Relaxed structures from a DFT study of these cases:
- Nb on Sc's site in Al3Sc (Pm-3m)
- Nb on Al's site in Al3Sc (Pm-3m)

They can include metastable forms and reference structures, such as a clean host or a free molecule. Learned potentials proposed many of the starting structures, and made any amorphous part.

A periodic cell (Al162NbSc53), relaxed in r2SCAN:
216
Lattice="12.2612 0 12.2612 0 12.2612 12.2612 -12.2612 0 12.2612" pbc="T T T"
Nb 0 0 0
Al -2.026 0 2.026
Al 2.026 0 2.026
Al 0 2.026 2.026
Sc -4.08 0 4.08
Sc 0 0 4.084
Sc 4.08 0 4.08
Sc 0 4.08 4.08
Al -6.131 0 6.131
Al -2.042 0 6.127
Al 2.042 0 6.127
Al 6.131 0 6.131
Al -4.088 2.042 6.128
Al 0 2.042 6.127
Al 4.088 2.042 6.128
Al -2.042 4.088 6.128
Al 2.042 4.088 6.128
Al 0 6.131 6.131
Sc -8.181 0 8.181
Sc -4.088 0 8.174
Sc 0 0 8.173
Sc 4.088 0 8.174
Sc 8.181 0 8.181
Al -6.133 2.042 8.173
Al -2.044 2.044 8.172
Al 2.044 2.044 8.172
Al 6.133 2.042 8.173
Sc -4.088 4.088 8.174
Sc 0 4.088 8.174
Sc 4.088 4.088 8.174
Al -2.042 6.133 8.173
Al 2.042 6.133 8.173
Sc 0 8.181 8.181
Al -10.235 0 10.235
Al -6.134 0 10.219
Al -2.044 0 10.217
Al 2.044 0 10.217
Al 6.134 0 10.219
Al 10.235 0 10.235
Al -4.089 2.044 10.217
Al 0 2.044 10.217
Al 4.089 2.044 10.217
Al -6.133 4.088 10.219
Al -2.044 4.089 10.217
Al 2.044 4.089 10.217
Al 6.133 4.088 10.219
Al -4.088 6.133 10.219
Al 0 6.134 10.219
Al 4.088 6.133 10.219
Al 0 10.235 10.235
Sc -8.178 0 12.261
Sc -4.088 0 12.261
Sc 0 0 12.261
Sc 4.088 0 12.261
Sc 8.178 0 12.261
Al -10.235 2.026 12.261
Al -6.134 2.042 12.261
Al -2.044 2.044 12.261
Al 2.044 2.044 12.261
Al 6.134 2.042 12.261
Al 10.235 2.026 12.261
Sc -8.181 4.08 12.261
Sc -4.088 4.088 12.261
Sc 0 4.088 12.261
Sc 4.088 4.088 12.261
Sc 8.181 4.08 12.261
Al -6.131 6.131 12.261
Al -2.042 6.134 12.261
Al 2.042 6.134 12.261
Al 6.131 6.131 12.261
Sc -4.08 8.181 12.261
Sc 0 8.178 12.261
Sc 4.08 8.181 12.261
Al -2.026 10.235 12.261
Al 2.026 10.235 12.261
Al -6.134 0 14.303
Al -2.044 0 14.306
Al 2.044 0 14.306
Al 6.134 0 14.303
Al -8.186 2.042 14.303
Al -4.089 2.044 14.305
Al 0 2.044 14.306
Al 4.089 2.044 14.305
Al 8.186 2.042 14.303
Al -10.219 4.075 14.303
Al -6.133 4.088 14.303
Al -2.044 4.089 14.305
Al 2.044 4.089 14.305
Al 6.133 4.088 14.303
Al 10.219 4.075 14.303
Al -8.173 6.128 14.303
Al -4.088 6.133 14.303
Al 0 6.134 14.303
Al 4.088 6.133 14.303
Al 8.173 6.128 14.303
Al -6.128 8.173 14.303
Al -2.042 8.186 14.303
Al 2.042 8.186 14.303
Al 6.128 8.173 14.303
Al -4.076 10.219 14.303
Al 0 10.235 14.287
Al 4.075 10.219 14.303
Sc -4.088 0 16.349
Sc 0 0 16.35
Sc 4.088 0 16.349
Al -10.219 2.042 16.337
Al -6.133 2.042 16.35
Al -2.044 2.044 16.35
Al 2.044 2.044 16.35
Al 6.133 2.042 16.35
Al 10.219 2.042 16.337
Sc -8.177 4.084 16.345
Sc -4.088 4.088 16.349
Sc 0 4.088 16.349
Sc 4.088 4.088 16.349
Sc 8.177 4.084 16.345
Al -10.219 6.128 16.35
Al -6.131 6.131 16.346
Al -2.042 6.133 16.35
Al 2.042 6.133 16.35
Al 6.131 6.131 16.346
Al 10.219 6.128 16.35
Sc -8.174 8.174 16.349
Sc -4.084 8.177 16.345
Sc 0 8.181 16.341
Sc 4.084 8.177 16.345
Sc 8.174 8.174 16.349
Al -6.128 10.219 16.35
Al -2.042 10.219 16.337
Al 2.042 10.219 16.337
Al 6.128 10.219 16.35
Al -2.042 0 18.396
Al 2.042 0 18.396
Al -4.088 2.042 18.394
Al 0 2.042 18.396
Al 4.088 2.042 18.394
Al -6.131 4.085 18.392
Al -2.042 4.088 18.394
Al 2.042 4.088 18.394
Al 6.131 4.085 18.392
Al -8.176 6.131 18.392
Al -4.085 6.131 18.392
Al 0 6.131 18.392
Al 4.085 6.131 18.392
Al 8.176 6.131 18.392
Al -10.219 8.173 18.394
Al -6.131 8.176 18.392
Al -2.042 8.173 18.389
Al 2.042 8.173 18.389
Al 6.131 8.176 18.392
Al 10.219 8.173 18.394
Al -8.173 10.219 18.394
Al -4.088 10.219 18.389
Al 0 10.219 18.388
Al 4.088 10.219 18.389
Al 8.173 10.219 18.394
Sc 0 0 20.439
Al -2.042 2.042 20.447
Al 2.042 2.042 20.447
Sc -4.084 4.084 20.439
Sc 0 4.08 20.442
Sc 4.084 4.084 20.439
Al -6.131 6.131 20.438
Al -2.042 6.128 20.434
Al 2.042 6.128 20.434
Al 6.131 6.131 20.438
Sc -8.177 8.177 20.439
Sc -4.088 8.174 20.435
Sc 0 8.174 20.435
Sc 4.088 8.174 20.435
Sc 8.177 8.177 20.439
Al -10.219 10.219 20.447
Al -6.133 10.219 20.434
Al -2.044 10.217 20.434
Al 2.044 10.217 20.434
Al 6.133 10.219 20.434
Al 10.219 10.219 20.447
Al -4.076 2.042 22.48
Al 0 2.026 22.497
Al 4.075 2.042 22.48
Al -2.042 4.075 22.48
Al 2.042 4.075 22.48
Al -4.088 6.128 22.481
Al 0 6.127 22.48
Al 4.088 6.128 22.481
Al -10.219 8.186 22.48
Al -6.133 8.173 22.481
Al -2.044 8.172 22.479
Al 2.044 8.172 22.479
Al 6.133 8.173 22.481
Al 10.219 8.186 22.48
Al -8.186 10.219 22.48
Al -4.089 10.217 22.479
Al 0 10.217 22.478
Al 4.089 10.217 22.479
Al 8.186 10.219 22.48
Sc 0 4.084 24.522
Al -2.042 6.127 24.522
Al 2.042 6.127 24.522
Sc -4.088 8.174 24.522
Sc 0 8.173 24.522
Sc 4.088 8.174 24.522
Al -6.134 10.219 24.522
Al -2.044 10.217 24.522
Al 2.044 10.217 24.522
Al 6.134 10.219 24.522
Al 0 6.127 26.565
Al -2.044 8.172 26.566
Al 2.044 8.172 26.566
Al -4.089 10.217 26.566
Al 0 10.217 26.567
Al 4.089 10.217 26.566
Sc 0 8.174 28.61
Al -2.044 10.217 28.611
Al 2.044 10.217 28.611
Al 0 10.219 30.657

A periodic cell (Al161NbSc54), relaxed in r2SCAN:
216
Lattice="12.2612 0 12.2612 0 12.2612 12.2612 -12.2612 0 12.2612" pbc="T T T"
Nb 0 2.044 2.044
Sc 0 4.127 4.127
Al -2.057 0.009 6.127
Al 2.057 0.009 6.127
Al 0 2.044 6.123
Al 0 6.14 6.14
Sc -8.175 0.001 8.177
Sc -4.086 0.001 8.171
Sc 0 0.005 8.168
Sc 4.086 0.001 8.171
Sc 8.175 0.001 8.177
Al -6.131 2.044 8.174
Al -2.046 2.044 8.178
Al 2.046 2.044 8.178
Al 6.131 2.044 8.174
Sc -4.086 4.087 8.171
Sc 0 4.082 8.168
Sc 4.086 4.087 8.171
Al -2.043 6.131 8.176
Al 2.043 6.131 8.176
Sc 0 8.174 8.174
Al -10.204 0.009 10.221
Al -6.122 0 10.215
Al -2.041 -0.001 10.216
Al 2.041 -0.001 10.216
Al 6.122 0 10.215
Al 10.204 0.009 10.221
Al -8.175 2.044 10.225
Al -4.082 2.044 10.217
Al 0 2.044 10.218
Al 4.082 2.044 10.217
Al 8.175 2.044 10.226
Al -6.122 4.088 10.215
Al -2.041 4.088 10.216
Al 2.041 4.088 10.216
Al 6.122 4.088 10.215
Al -4.085 6.131 10.217
Al 0 6.131 10.217
Al 4.085 6.131 10.217
Al -2.043 8.173 10.218
Al 2.043 8.173 10.218
Al 0 10.209 10.209
Sc 0 12.221 12.221
Al -10.242 2.044 12.321
Al -6.119 2.044 12.264
Al -2.039 2.044 12.263
Al 2.039 2.044 12.263
Al 6.119 2.044 12.264
Al 10.242 2.044 12.321
Sc -8.151 4.091 12.258
Sc -4.081 4.089 12.26
Sc 0 4.089 12.259
Sc 4.081 4.089 12.26
Sc 8.151 4.091 12.258
Al -6.122 6.133 12.261
Al -2.041 6.132 12.26
Al 2.041 6.132 12.26
Al 6.122 6.133 12.261
Sc -4.086 8.177 12.262
Sc 0 8.181 12.266
Sc 4.086 8.177 12.262
Al -6.119 0.003 14.305
Al -2.039 0.002 14.305
Al 2.039 0.002 14.305
Al 6.119 0.003 14.305
Al -10.242 0.06 14.305
Al 10.242 0.06 14.305
Al -8.165 2.044 14.305
Al -4.077 2.044 14.305
Al 0 2.044 14.305
Al 4.077 2.044 14.305
Al 8.165 2.044 14.305
Al -10.242 4.027 14.305
Al 10.242 4.027 14.305
Al -6.119 4.084 14.305
Al -2.039 4.085 14.305
Al 2.039 4.085 14.305
Al 6.119 4.084 14.305
Al -8.175 6.123 14.305
Al -4.082 6.131 14.305
Al 0 6.13 14.305
Al 4.082 6.131 14.305
Al 8.175 6.123 14.305
Al -6.131 8.174 14.305
Al -2.046 8.17 14.305
Al 2.046 8.17 14.305
Al 6.131 8.174 14.305
Al 0 10.225 14.305
Al -10.242 2.044 16.288
Al -6.119 2.044 16.345
Al -2.039 2.044 16.347
Al 2.039 2.044 16.347
Al 6.119 2.044 16.345
Al 10.242 2.044 16.288
Sc -4.081 4.089 16.35
Sc 4.081 4.089 16.35
Al -10.204 6.127 16.34
Al -6.122 6.133 16.349
Al -2.041 6.132 16.349
Al 2.041 6.132 16.349
Al 6.122 6.133 16.349
Al 10.204 6.127 16.34
Sc -8.175 8.171 16.348
Sc -4.086 8.177 16.348
Sc 0 8.181 16.344
Sc 4.086 8.177 16.348
Sc 8.175 8.171 16.348
Al -2.057 10.221 16.34
Al 2.057 10.221 16.34
Sc -8.151 4.091 16.352
Sc 0 4.089 16.35
Sc 8.151 4.091 16.352
Sc 0 12.221 16.389
Al -6.122 0 18.394
Al -2.041 -0.001 18.394
Al 2.041 -0.001 18.394
Al 6.122 0 18.394
Al -8.175 2.044 18.384
Al -4.082 2.044 18.393
Al 0 2.044 18.392
Al 4.082 2.044 18.393
Al 8.175 2.044 18.384
Al -10.204 4.078 18.388
Al -6.122 4.088 18.394
Al -2.041 4.088 18.394
Al 2.041 4.088 18.394
Al 6.122 4.088 18.394
Al 10.204 4.078 18.388
Al -8.169 6.132 18.393
Al -4.085 6.131 18.393
Al 0 6.131 18.392
Al 4.085 6.131 18.393
Al 8.169 6.132 18.393
Al -10.218 8.176 18.392
Al -6.131 8.174 18.392
Al -2.043 8.173 18.392
Al 2.043 8.173 18.392
Al 6.131 8.174 18.392
Al 10.218 8.176 18.392
Al -8.177 10.217 18.393
Al -4.092 10.217 18.393
Al 0 10.209 18.401
Al 4.092 10.217 18.393
Al 8.177 10.217 18.393
Sc 0 0.005 20.442
Al -2.046 2.044 20.431
Al 2.046 2.044 20.431
Sc -4.086 4.087 20.439
Sc 0 4.082 20.442
Sc 4.086 4.087 20.439
Al -6.131 6.131 20.435
Al -2.043 6.131 20.434
Al 2.043 6.131 20.434
Al 6.131 6.131 20.435
Sc -8.174 8.174 20.435
Sc -4.087 8.174 20.435
Sc 0 8.174 20.435
Sc 4.087 8.174 20.435
Sc 8.174 8.174 20.435
Al -10.218 10.218 20.434
Al -6.131 10.217 20.435
Al -2.043 10.218 20.437
Al 2.043 10.218 20.437
Al 6.131 10.217 20.435
Al 10.218 10.218 20.434
Al 0 2.044 22.486
Al -2.057 4.078 22.482
Al 2.057 4.078 22.482
Al -4.092 6.132 22.478
Al 0 6.14 22.47
Al 4.092 6.132 22.478
Al -6.131 8.174 22.478
Al -2.043 8.176 22.479
Al 2.043 8.176 22.479
Al 6.131 8.174 22.478
Al -8.169 10.217 22.478
Al -4.085 10.217 22.478
Al 0 10.217 22.478
Al 4.085 10.217 22.478
Al 8.169 10.217 22.478
Sc 0 4.127 24.482
Al -2.057 6.127 24.531
Al 2.057 6.127 24.531
Sc -4.086 8.171 24.523
Sc 0 8.168 24.527
Sc 4.086 8.171 24.523
Al -10.204 10.221 24.531
Al -6.122 10.215 24.522
Al -2.041 10.216 24.522
Al 2.041 10.216 24.522
Al 6.122 10.215 24.522
Al 10.204 10.221 24.531
Sc -8.151 12.258 24.519
Sc -4.081 12.26 24.521
Sc 0 12.259 24.521
Sc 4.081 12.26 24.521
Sc 8.151 12.258 24.519
Al 0 6.123 26.566
Al -2.046 8.178 26.566
Al 2.046 8.178 26.566
Al -8.175 10.225 26.566
Al -4.082 10.217 26.566
Al 0 10.218 26.566
Al 4.082 10.217 26.566
Al 8.175 10.225 26.566
Sc 0 8.168 28.605
Al -6.122 10.215 28.61
Al -2.041 10.216 28.61
Al 2.041 10.216 28.61
Al 6.122 10.215 28.61
Sc -8.151 12.258 28.613
Sc -4.081 12.26 28.611
Sc 0 12.259 28.611
Sc 4.081 12.26 28.611
Sc 8.151 12.258 28.613
Al 0 10.217 30.654
